Relaxed structures: Cmcm ZrSi2(010) on Pnma SrGd2O4(001)

8 cells of ZrSi2(010) on 3 of SrGd2O4(001), with [10-1] along [100]; the film is strained by −0.3% and −3.2% in the plane and +1.7% along its normal. The learned potential PET-MAD placed the film on the substrate, for up to three pairs of terminations. DFT then relaxed up to 6 Å on each side of the interface, with the rest of the substrate held and the rest of the film rigid, and the same atoms of each slab alone.

The interface (48 Gd, 96 O, 64 Si, 24 Sr and 32 Zr atoms), relaxed in r2SCAN+rVV10:
264
Lattice="0 10.0542 0 -10.3514 0 0 0 0 51.2" pbc="T T F"
O -9.487 5.298 6.723
O -6.037 5.298 6.723
O -2.586 5.298 6.723
O -7.763 2.175 7.351
O -4.312 2.175 7.351
O -0.862 2.175 7.351
Sr -9.488 7.497 7.482
Sr -6.038 7.497 7.482
Sr -2.587 7.497 7.482
Gd -7.762 4.376 7.647
Gd -4.312 4.376 7.647
Gd -0.862 4.376 7.647
Gd -9.488 0.983 7.847
Gd -6.038 0.983 7.847
Gd -2.587 0.983 7.847
O -7.764 9.358 7.943
O -4.313 9.358 7.943
O -0.863 9.358 7.943
O -7.763 6.479 8.965
O -4.313 6.479 8.965
O -0.862 6.479 8.965
O -9.489 3.813 9.332
O -6.039 3.813 9.332
O -2.589 3.813 9.332
O -9.489 0.709 9.983
O -6.038 0.709 9.983
O -2.588 0.709 9.983
Gd -9.489 5.779 10.413
Gd -6.038 5.779 10.413
Gd -2.588 5.779 10.413
Gd -7.763 9.222 10.368
Gd -4.313 9.222 10.368
Gd -0.862 9.222 10.368
Sr -7.764 2.591 10.748
Sr -4.314 2.591 10.748
Sr -0.863 2.591 10.748
O -9.489 7.955 11.176
O -6.038 7.955 11.176
O -2.588 7.955 11.176
O -7.763 5.135 11.614
O -4.313 5.135 11.614
O -0.863 5.135 11.614
O -7.763 0.107 12.411
O -4.313 0.107 12.411
O -0.863 0.107 12.411
O -9.489 2.873 12.856
O -6.038 2.873 12.856
O -2.588 2.873 12.856
Sr -7.763 7.541 13.217
Sr -4.313 7.541 13.217
Sr -0.863 7.541 13.217
Gd -9.489 0.748 13.659
Gd -6.038 0.748 13.659
Gd -2.588 0.748 13.659
Gd -7.763 4.195 13.681
Gd -4.313 4.195 13.681
Gd -0.863 4.195 13.681
O -9.489 5.755 14.056
O -6.038 5.755 14.056
O -2.588 5.755 14.056
O -9.489 8.743 14.791
O -6.038 8.743 14.791
O -2.588 8.743 14.791
O -7.763 1.311 15.224
O -4.313 1.311 15.224
O -0.863 1.311 15.224
O -7.763 4.299 15.958
O -4.313 4.299 15.958
O -0.863 4.299 15.958
Gd -9.489 5.859 16.334
Gd -6.038 5.859 16.334
Gd -2.588 5.859 16.334
Gd -7.763 9.307 16.355
Gd -4.313 9.307 16.355
Gd -0.863 9.307 16.355
Sr -9.489 2.513 16.798
Sr -6.038 2.513 16.798
Sr -2.588 2.513 16.798
O -7.763 7.181 17.158
O -4.313 7.181 17.158
O -0.863 7.181 17.158
O -9.489 9.947 17.604
O -6.038 9.947 17.604
O -2.588 9.947 17.604
O -9.489 4.92 18.401
O -6.038 4.92 18.401
O -2.588 4.92 18.401
O -7.763 2.154 18.847
O -4.313 2.154 18.847
O -0.863 2.154 18.847
Sr -9.489 7.54 19.207
Sr -6.038 7.54 19.207
Sr -2.588 7.54 19.207
Gd -7.763 4.28 19.65
Gd -4.313 4.28 19.65
Gd -0.863 4.28 19.65
Gd -9.489 0.832 19.671
Gd -6.038 0.832 19.671
Gd -2.588 0.832 19.671
O -7.763 9.326 20.047
O -4.313 9.326 20.047
O -0.863 9.326 20.047
O -7.763 6.338 20.781
O -4.313 6.338 20.781
O -0.863 6.338 20.781
O -9.489 3.716 21.214
O -6.038 3.716 21.214
O -2.588 3.716 21.214
O -9.489 0.728 21.948
O -6.038 0.728 21.948
O -2.588 0.728 21.948
Gd -9.489 5.775 22.346
Gd -6.038 5.775 22.346
Gd -2.588 5.775 22.346
Gd -7.763 9.222 22.324
Gd -4.313 9.222 22.324
Gd -0.863 9.222 22.324
Sr -7.763 2.514 22.788
Sr -4.313 2.514 22.788
Sr -0.863 2.514 22.788
O -9.489 7.9 23.149
O -6.038 7.9 23.149
O -2.588 7.9 23.149
O -7.763 5.135 23.594
O -4.313 5.135 23.594
O -0.863 5.135 23.594
O -7.763 0.142 24.349
O -4.33 0.155 24.34
O -0.846 0.155 24.34
O -9.479 2.885 24.821
O -6.047 2.885 24.821
O -2.588 2.912 24.782
Sr -7.763 7.533 25.162
Sr -4.305 7.485 25.295
Sr -0.87 7.485 25.296
Gd -2.588 0.776 25.549
Gd -9.491 0.75 25.582
Gd -6.036 0.75 25.582
Gd -7.763 4.188 25.664
Gd -4.31 4.166 25.655
Gd -0.865 4.166 25.654
O -9.459 5.729 26.071
O -6.067 5.73 26.072
O -2.588 5.68 26.084
O -2.588 8.864 26.627
O -9.401 8.806 26.731
O -6.125 8.806 26.731
O -4.299 1.299 27.149
O -0.876 1.299 27.148
O -7.763 1.311 27.193
O -4.338 4.174 27.948
O -0.837 4.173 27.946
O -7.763 4.249 27.989
O -4.28 7.092 28.23
O -0.894 7.091 28.227
Gd -4.257 9.245 28.209
Gd -0.918 9.245 28.208
Gd -9.524 5.805 28.312
Gd -6.002 5.806 28.312
Gd -7.763 9.326 28.253
Gd -2.587 5.742 28.351
Sr -9.491 2.45 28.677
Sr -6.036 2.449 28.678
Sr -2.587 2.375 28.778
O -7.763 7.161 29.103
O -9.574 0.036 29.441
O -5.953 0.037 29.442
O -2.587 0.02 29.49
Si -7.765 7.334 30.886
Si -10.18 9.907 31.047
Si -5.345 9.908 31.047
Si -5.106 4.795 31.177
Si -0.07 4.793 31.171
Si -7.764 2.241 31.498
Zr -2.588 9.881 31.605
Si -2.587 7.366 31.918
Zr -7.764 4.832 32.122
Zr -10.313 7.319 32.112
Zr -5.215 7.321 32.114
Zr -10.309 2.342 32.238
Zr -5.215 2.34 32.237
Si -2.588 2.289 32.171
Zr -2.587 4.833 32.223
Zr -7.762 9.804 32.232
Si -3.87 8.613 34.228
Si -1.306 8.61 34.233
Si -9.041 1.044 34.325
Si -6.485 1.043 34.323
Si -3.859 1.025 34.278
Si -1.319 1.023 34.273
Si -9.042 3.575 34.313
Si -6.486 3.574 34.315
Si -3.893 3.57 34.347
Si -1.281 3.572 34.35
Si -9.045 6.088 34.279
Si -6.481 6.088 34.278
Si -3.907 6.099 34.305
Si -1.271 6.102 34.303
Si -9.06 8.581 34.3
Si -6.469 8.581 34.304
Zr -7.764 2.308 36.48
Zr -2.588 2.308 36.48
Zr -5.176 4.821 36.48
Zr -0.001 4.821 36.48
Zr -7.764 7.335 36.48
Zr -2.588 7.335 36.48
Zr -5.176 9.848 36.48
Zr -0.001 9.848 36.48
Si -5.175 2.307 37.316
Si 0 2.307 37.316
Si -7.763 4.821 37.316
Si -2.587 4.821 37.316
Si -5.175 7.334 37.316
Si 0 7.334 37.316
Si -7.763 9.848 37.316
Si -2.587 9.848 37.316
Si -9.055 1.052 38.856
Si -3.879 1.052 38.856
Si -6.467 3.566 38.856
Si -1.291 3.566 38.856
Si -9.055 6.079 38.856
Si -3.879 6.079 38.856
Si -6.467 8.593 38.856
Si -1.291 8.593 38.856
Zr -6.468 1.052 39.693
Zr -1.293 1.052 39.693
Zr -9.056 3.566 39.693
Zr -3.88 3.566 39.693
Zr -6.468 6.079 39.693
Zr -1.293 6.079 39.693
Zr -9.056 8.593 39.693
Zr -3.88 8.593 39.693
Si -7.762 2.31 41.848
Si -5.176 2.312 41.848
Si -2.586 2.31 41.848
Si 0 2.312 41.848
Si -10.35 4.823 41.848
Si -7.764 4.825 41.848
Si -5.174 4.823 41.848
Si -2.588 4.825 41.848
Si -7.762 7.337 41.848
Si -5.176 7.339 41.848
Si -2.586 7.337 41.848
Si 0 7.339 41.848
Si -10.35 9.85 41.848
Si -7.764 9.852 41.848
Si -5.174 9.85 41.848
Si -2.588 9.852 41.848
Zr -9.061 1.053 43.973
Zr -3.885 1.053 43.973
Zr -6.473 3.567 43.973
Zr -1.297 3.567 43.973
Zr -9.061 6.08 43.973
Zr -3.885 6.08 43.973
Zr -6.473 8.594 43.973
Zr -1.297 8.594 43.973
Si -6.474 1.053 44.635
Si -1.298 1.053 44.635
Si -9.062 3.566 44.635
Si -3.886 3.566 44.635
Si -6.474 6.08 44.635
Si -1.298 6.08 44.635
Si -9.062 8.594 44.635
Si -3.886 8.594 44.635

The strained slab of Cmcm ZrSi2(010) alone (64 Si and 32 Zr atoms), relaxed in r2SCAN+rVV10:
96
Lattice="0 10.0542 0 -10.3514 0 0 0 0 26.88" pbc="T T F"
Si -7.759 2.219 6.797
Si -2.583 2.219 6.799
Si -10.347 4.733 6.797
Si -5.171 4.733 6.797
Si -7.759 7.247 6.799
Si -2.583 7.247 6.798
Si -10.347 9.76 6.797
Si -5.171 9.76 6.798
Zr -10.347 2.22 7.518
Zr -5.171 2.22 7.518
Zr -7.759 4.733 7.518
Zr -2.583 4.733 7.518
Zr -10.347 7.247 7.518
Zr -5.171 7.246 7.518
Zr -7.759 9.76 7.518
Zr -2.583 9.76 7.518
Si -9.053 0.963 9.666
Si -6.465 0.962 9.665
Si -3.877 0.963 9.666
Si -1.289 0.962 9.665
Si -9.053 3.476 9.665
Si -6.465 3.476 9.666
Si -3.877 3.476 9.665
Si -1.29 3.476 9.666
Si -9.053 5.989 9.666
Si -6.465 5.989 9.665
Si -3.877 5.99 9.666
Si -1.289 5.989 9.665
Si -9.053 8.503 9.665
Si -6.465 8.503 9.666
Si -3.877 8.503 9.665
Si -1.29 8.503 9.666
Zr -7.759 2.219 11.834
Zr -2.583 2.219 11.834
Zr -10.347 4.732 11.834
Zr -5.171 4.732 11.834
Zr -7.759 7.246 11.834
Zr -2.583 7.246 11.834
Zr -10.347 9.76 11.834
Zr -5.171 9.76 11.834
Si -10.346 2.218 12.67
Si -5.17 2.218 12.67
Si -7.758 4.732 12.67
Si -2.582 4.732 12.67
Si -10.346 7.245 12.67
Si -5.17 7.245 12.67
Si -7.758 9.759 12.67
Si -2.582 9.759 12.67
Si -9.05 0.963 14.21
Si -3.874 0.963 14.21
Si -6.462 3.477 14.21
Si -1.286 3.477 14.21
Si -9.05 5.99 14.21
Si -3.874 5.99 14.21
Si -6.462 8.504 14.21
Si -1.286 8.504 14.21
Zr -6.463 0.963 15.047
Zr -1.287 0.963 15.047
Zr -9.051 3.477 15.047
Zr -3.875 3.477 15.047
Zr -6.463 5.99 15.047
Zr -1.287 5.99 15.047
Zr -9.051 8.504 15.047
Zr -3.875 8.504 15.047
Si -10.346 2.223 17.202
Si -7.757 2.221 17.202
Si -5.17 2.223 17.202
Si -2.581 2.221 17.202
Si -10.345 4.734 17.202
Si -7.758 4.736 17.202
Si -5.169 4.734 17.202
Si -2.583 4.736 17.202
Si -10.346 7.25 17.202
Si -7.757 7.248 17.202
Si -5.17 7.25 17.202
Si -2.581 7.248 17.202
Si -10.345 9.761 17.202
Si -7.758 9.763 17.202
Si -5.169 9.761 17.202
Si -2.583 9.763 17.202
Zr -9.055 0.964 19.327
Zr -3.88 0.964 19.327
Zr -6.468 3.478 19.327
Zr -1.292 3.478 19.327
Zr -9.055 5.991 19.327
Zr -3.88 5.991 19.327
Zr -6.468 8.505 19.327
Zr -1.292 8.505 19.327
Si -6.469 0.964 19.99
Si -1.293 0.964 19.99
Si -9.056 3.478 19.99
Si -3.881 3.478 19.99
Si -6.469 5.991 19.99
Si -1.293 5.991 19.99
Si -9.056 8.505 19.99
Si -3.881 8.505 19.99

The interface (48 Gd, 96 O, 64 Si, 24 Sr and 32 Zr atoms), relaxed in r2SCAN+rVV10:
264
Lattice="0 10.0542 0 -10.3514 0 0 0 0 50.4" pbc="T T F"
O -9.487 5.298 6.601
O -6.037 5.298 6.601
O -2.586 5.298 6.601
O -7.763 2.175 7.229
O -4.312 2.175 7.229
O -0.862 2.175 7.229
Sr -9.488 7.497 7.36
Sr -6.038 7.497 7.36
Sr -2.587 7.497 7.36
Gd -7.762 4.376 7.526
Gd -4.312 4.376 7.526
Gd -0.862 4.376 7.526
Gd -9.488 0.983 7.725
Gd -6.038 0.983 7.725
Gd -2.587 0.983 7.725
O -7.764 9.358 7.821
O -4.313 9.358 7.821
O -0.863 9.358 7.821
O -7.763 6.479 8.843
O -4.313 6.479 8.843
O -0.862 6.479 8.843
O -9.489 3.813 9.21
O -6.039 3.813 9.21
O -2.589 3.813 9.21
O -9.489 0.709 9.861
O -6.038 0.709 9.861
O -2.588 0.709 9.861
Gd -7.763 9.222 10.247
Gd -4.313 9.222 10.247
Gd -0.862 9.222 10.247
Gd -9.489 5.779 10.291
Gd -6.038 5.779 10.291
Gd -2.588 5.779 10.291
Sr -7.764 2.591 10.626
Sr -4.314 2.591 10.626
Sr -0.863 2.591 10.626
O -9.489 7.955 11.054
O -6.038 7.955 11.054
O -2.588 7.955 11.054
O -7.763 5.135 11.492
O -4.313 5.135 11.492
O -0.863 5.135 11.492
O -7.763 0.107 12.289
O -4.313 0.107 12.289
O -0.863 0.107 12.289
O -9.489 2.873 12.734
O -6.038 2.873 12.734
O -2.588 2.873 12.734
Sr -7.763 7.541 13.095
Sr -4.313 7.541 13.095
Sr -0.863 7.541 13.095
Gd -9.489 0.748 13.537
Gd -6.038 0.748 13.537
Gd -2.588 0.748 13.537
Gd -7.763 4.195 13.559
Gd -4.313 4.195 13.559
Gd -0.863 4.195 13.559
O -9.489 5.755 13.935
O -6.038 5.755 13.935
O -2.588 5.755 13.935
O -9.489 8.743 14.669
O -6.038 8.743 14.669
O -2.588 8.743 14.669
O -7.763 1.311 15.102
O -4.313 1.311 15.102
O -0.863 1.311 15.102
O -7.763 4.299 15.836
O -4.313 4.299 15.836
O -0.863 4.299 15.836
Gd -9.489 5.859 16.212
Gd -6.038 5.859 16.212
Gd -2.588 5.859 16.212
Gd -7.763 9.307 16.233
Gd -4.313 9.307 16.233
Gd -0.863 9.307 16.233
Sr -9.489 2.513 16.676
Sr -6.038 2.513 16.676
Sr -2.588 2.513 16.676
O -7.763 7.181 17.037
O -4.313 7.181 17.037
O -0.863 7.181 17.037
O -9.489 9.947 17.482
O -6.038 9.947 17.482
O -2.588 9.947 17.482
O -9.489 4.92 18.279
O -6.038 4.92 18.279
O -2.588 4.92 18.279
O -7.763 2.154 18.725
O -4.313 2.154 18.725
O -0.863 2.154 18.725
Sr -9.489 7.54 19.085
Sr -6.038 7.54 19.085
Sr -2.588 7.54 19.085
Gd -9.489 0.832 19.549
Gd -6.038 0.832 19.549
Gd -2.588 0.832 19.549
Gd -7.763 4.28 19.528
Gd -4.313 4.28 19.528
Gd -0.863 4.28 19.528
O -7.763 9.326 19.925
O -4.313 9.326 19.925
O -0.863 9.326 19.925
O -7.763 6.338 20.659
O -4.313 6.338 20.659
O -0.863 6.338 20.659
O -9.489 3.716 21.092
O -6.038 3.716 21.092
O -2.588 3.716 21.092
O -9.489 0.728 21.827
O -6.038 0.728 21.827
O -2.588 0.728 21.827
Gd -9.489 5.775 22.224
Gd -6.038 5.775 22.224
Gd -2.588 5.775 22.224
Gd -7.763 9.222 22.202
Gd -4.313 9.222 22.202
Gd -0.863 9.222 22.202
Sr -7.763 2.514 22.666
Sr -4.313 2.514 22.666
Sr -0.863 2.514 22.666
O -9.489 7.9 23.027
O -6.038 7.9 23.027
O -2.588 7.9 23.027
O -7.763 5.135 23.472
O -4.313 5.135 23.472
O -0.863 5.135 23.472
O -4.359 0.136 24.232
O -0.815 0.14 24.227
O -7.761 0.111 24.259
O -9.475 2.883 24.715
O -6.053 2.885 24.705
O -2.587 2.916 24.678
Sr -7.765 7.594 25.104
Sr -4.297 7.474 25.178
Sr -0.872 7.469 25.19
Gd -2.586 0.767 25.38
Gd -9.479 0.76 25.486
Gd -6.046 0.771 25.494
Gd -7.766 4.235 25.535
Gd -4.32 4.195 25.521
Gd -0.856 4.199 25.524
O -2.587 5.668 25.886
O -9.441 5.775 25.948
O -6.09 5.784 25.928
O -2.583 8.922 26.522
O -9.329 8.896 26.77
O -6.193 8.889 26.771
O -4.302 1.292 26.997
O -0.869 1.275 27.011
O -7.757 1.359 27.137
O -4.372 4.235 27.815
O -0.825 4.214 27.818
O -7.762 4.346 27.818
O -4.276 7.096 27.771
O -0.887 7.08 27.803
Gd -4.271 9.234 28.049
Gd -0.895 9.213 28.062
Gd -9.527 5.85 28.236
Gd -2.594 5.802 28.2
Gd -6.005 5.892 28.187
Gd -7.755 9.476 28.332
Sr -2.599 2.44 28.442
Sr -9.517 2.507 28.489
Sr -6.035 2.561 28.543
O -7.786 7.278 29.156
O -2.589 0.081 29.428
O -9.798 0.072 29.497
O -5.686 0.195 29.459
Si -7.717 7.377 30.887
Si -2.565 7.377 31.149
Si -2.457 9.917 31.097
Si -10.237 9.998 31.135
Si -5.391 9.988 31.102
Si -7.777 4.805 31.25
Si -5.163 4.888 31.206
Si -2.589 4.894 31.226
Si -0.013 4.925 31.201
Si -5.181 7.39 31.157
Si -7.862 2.331 31.295
Si -0.066 7.422 31.257
Si -0.036 2.496 31.41
Si -5.064 2.466 31.462
Si -2.608 2.499 31.485
Si -7.742 9.898 31.516
Zr -3.895 8.726 33.24
Zr -1.296 1.155 33.413
Zr -6.474 6.185 33.366
Zr -1.304 6.206 33.414
Zr -9.109 8.693 33.42
Zr -6.47 1.172 33.468
Zr -9.057 3.682 33.475
Zr -3.893 3.717 33.544
Si -3.886 1.165 34.242
Si -6.476 3.696 34.248
Si -1.293 3.682 34.245
Si -9.065 6.196 34.243
Si -3.89 6.245 34.228
Si -6.484 8.7 34.213
Si -1.328 8.702 34.237
Si -9.073 1.156 34.251
Si -5.184 2.429 35.787
Si -0.009 2.429 35.787
Si -7.772 4.943 35.787
Si -2.597 4.943 35.787
Si -5.184 7.456 35.787
Si -0.009 7.456 35.787
Si -7.772 9.97 35.787
Si -2.597 9.97 35.787
Zr -7.774 2.429 36.624
Zr -2.598 2.429 36.624
Zr -5.186 4.942 36.624
Zr -0.01 4.942 36.624
Zr -7.774 7.456 36.624
Zr -2.598 7.456 36.624
Zr -5.186 9.969 36.624
Zr -0.01 9.969 36.624
Si -9.066 1.171 38.781
Si -6.48 1.171 38.781
Si -3.891 1.171 38.781
Si -1.304 1.171 38.781
Si -9.068 3.684 38.781
Si -6.479 3.685 38.781
Si -3.892 3.684 38.781
Si -1.303 3.685 38.781
Si -9.066 6.198 38.781
Si -6.48 6.198 38.781
Si -3.891 6.198 38.781
Si -1.304 6.198 38.781
Si -9.068 8.712 38.781
Si -6.479 8.712 38.781
Si -3.892 8.712 38.781
Si -1.303 8.712 38.781
Zr -5.188 2.429 40.909
Zr -0.012 2.429 40.909
Zr -7.776 4.942 40.909
Zr -2.6 4.942 40.909
Zr -5.188 7.456 40.909
Zr -0.012 7.456 40.909
Zr -7.776 9.969 40.909
Zr -2.6 9.969 40.909
Si -7.775 2.428 41.847
Si -2.599 2.428 41.847
Si -5.187 4.941 41.847
Si -0.011 4.941 41.847
Si -7.775 7.455 41.847
Si -2.599 7.455 41.847
Si -5.187 9.969 41.847
Si -0.011 9.969 41.847
Si -6.487 1.172 43.535
Si -1.311 1.172 43.535
Si -9.075 3.685 43.535
Si -3.899 3.685 43.535
Si -6.487 6.199 43.535
Si -1.311 6.199 43.535
Si -9.075 8.713 43.535
Si -3.899 8.713 43.535
Zr -9.074 1.172 43.906
Zr -3.898 1.172 43.906
Zr -6.486 3.686 43.906
Zr -1.31 3.686 43.906
Zr -9.074 6.199 43.906
Zr -3.898 6.199 43.906
Zr -6.486 8.713 43.906
Zr -1.31 8.713 43.906

The strained slab of Cmcm ZrSi2(010) alone (64 Si and 32 Zr atoms), relaxed in r2SCAN+rVV10:
96
Lattice="0 10.0542 0 -10.3514 0 0 0 0 25.92" pbc="T T F"
Si -7.772 2.418 6.616
Si -5.181 2.417 6.604
Si -2.596 2.418 6.616
Si -0.005 2.417 6.604
Si -7.768 4.931 6.604
Si -5.184 4.932 6.616
Si -2.593 4.931 6.604
Si -0.008 4.932 6.616
Si -7.772 7.446 6.616
Si -5.181 7.445 6.604
Si -2.596 7.446 6.616
Si -0.005 7.445 6.604
Si -7.768 9.958 6.604
Si -5.184 9.959 6.616
Si -2.593 9.958 6.604
Si -0.008 9.959 6.616
Zr -6.477 1.161 8.843
Zr -1.301 1.161 8.843
Zr -9.065 3.675 8.843
Zr -3.889 3.675 8.843
Zr -6.477 6.188 8.843
Zr -1.301 6.188 8.843
Zr -9.065 8.702 8.843
Zr -3.889 8.702 8.843
Si -9.065 1.161 9.598
Si -3.89 1.161 9.598
Si -6.477 3.675 9.598
Si -1.302 3.675 9.598
Si -9.065 6.188 9.598
Si -3.89 6.188 9.598
Si -6.477 8.702 9.598
Si -1.302 8.702 9.598
Si -5.184 2.419 11.166
Si -0.009 2.419 11.166
Si -7.772 4.933 11.166
Si -2.596 4.933 11.166
Si -5.184 7.446 11.166
Si -0.009 7.446 11.166
Si -7.772 9.96 11.166
Si -2.596 9.96 11.166
Zr -7.773 2.419 12.003
Zr -2.598 2.419 12.003
Zr -5.185 4.933 12.003
Zr -0.01 4.933 12.003
Zr -7.773 7.446 12.003
Zr -2.598 7.446 12.003
Zr -5.185 9.96 12.003
Zr -0.01 9.96 12.003
Si -9.066 1.161 14.161
Si -6.48 1.161 14.16
Si -3.89 1.161 14.161
Si -1.304 1.161 14.16
Si -9.068 3.675 14.16
Si -6.478 3.675 14.161
Si -3.892 3.675 14.16
Si -1.303 3.675 14.161
Si -9.066 6.188 14.161
Si -6.48 6.188 14.16
Si -3.89 6.188 14.161
Si -1.304 6.188 14.16
Si -9.068 8.702 14.16
Si -6.478 8.702 14.161
Si -3.892 8.702 14.16
Si -1.303 8.702 14.161
Zr -5.188 2.419 16.289
Zr -0.012 2.419 16.289
Zr -7.776 4.932 16.289
Zr -2.6 4.932 16.289
Zr -5.188 7.446 16.289
Zr -0.012 7.446 16.289
Zr -7.776 9.96 16.289
Zr -2.6 9.96 16.289
Si -7.774 2.418 17.227
Si -2.599 2.418 17.227
Si -5.187 4.932 17.227
Si -0.011 4.932 17.227
Si -7.774 7.445 17.227
Si -2.599 7.445 17.227
Si -5.187 9.959 17.227
Si -0.011 9.959 17.227
Si -6.486 1.162 18.914
Si -1.311 1.162 18.914
Si -9.074 3.676 18.914
Si -3.899 3.676 18.914
Si -6.486 6.189 18.914
Si -1.311 6.189 18.914
Si -9.074 8.703 18.914
Si -3.899 8.703 18.914
Zr -9.073 1.162 19.286
Zr -3.898 1.162 19.286
Zr -6.486 3.676 19.286
Zr -1.31 3.676 19.286
Zr -9.073 6.189 19.286
Zr -3.898 6.189 19.286
Zr -6.486 8.703 19.286
Zr -1.31 8.703 19.286
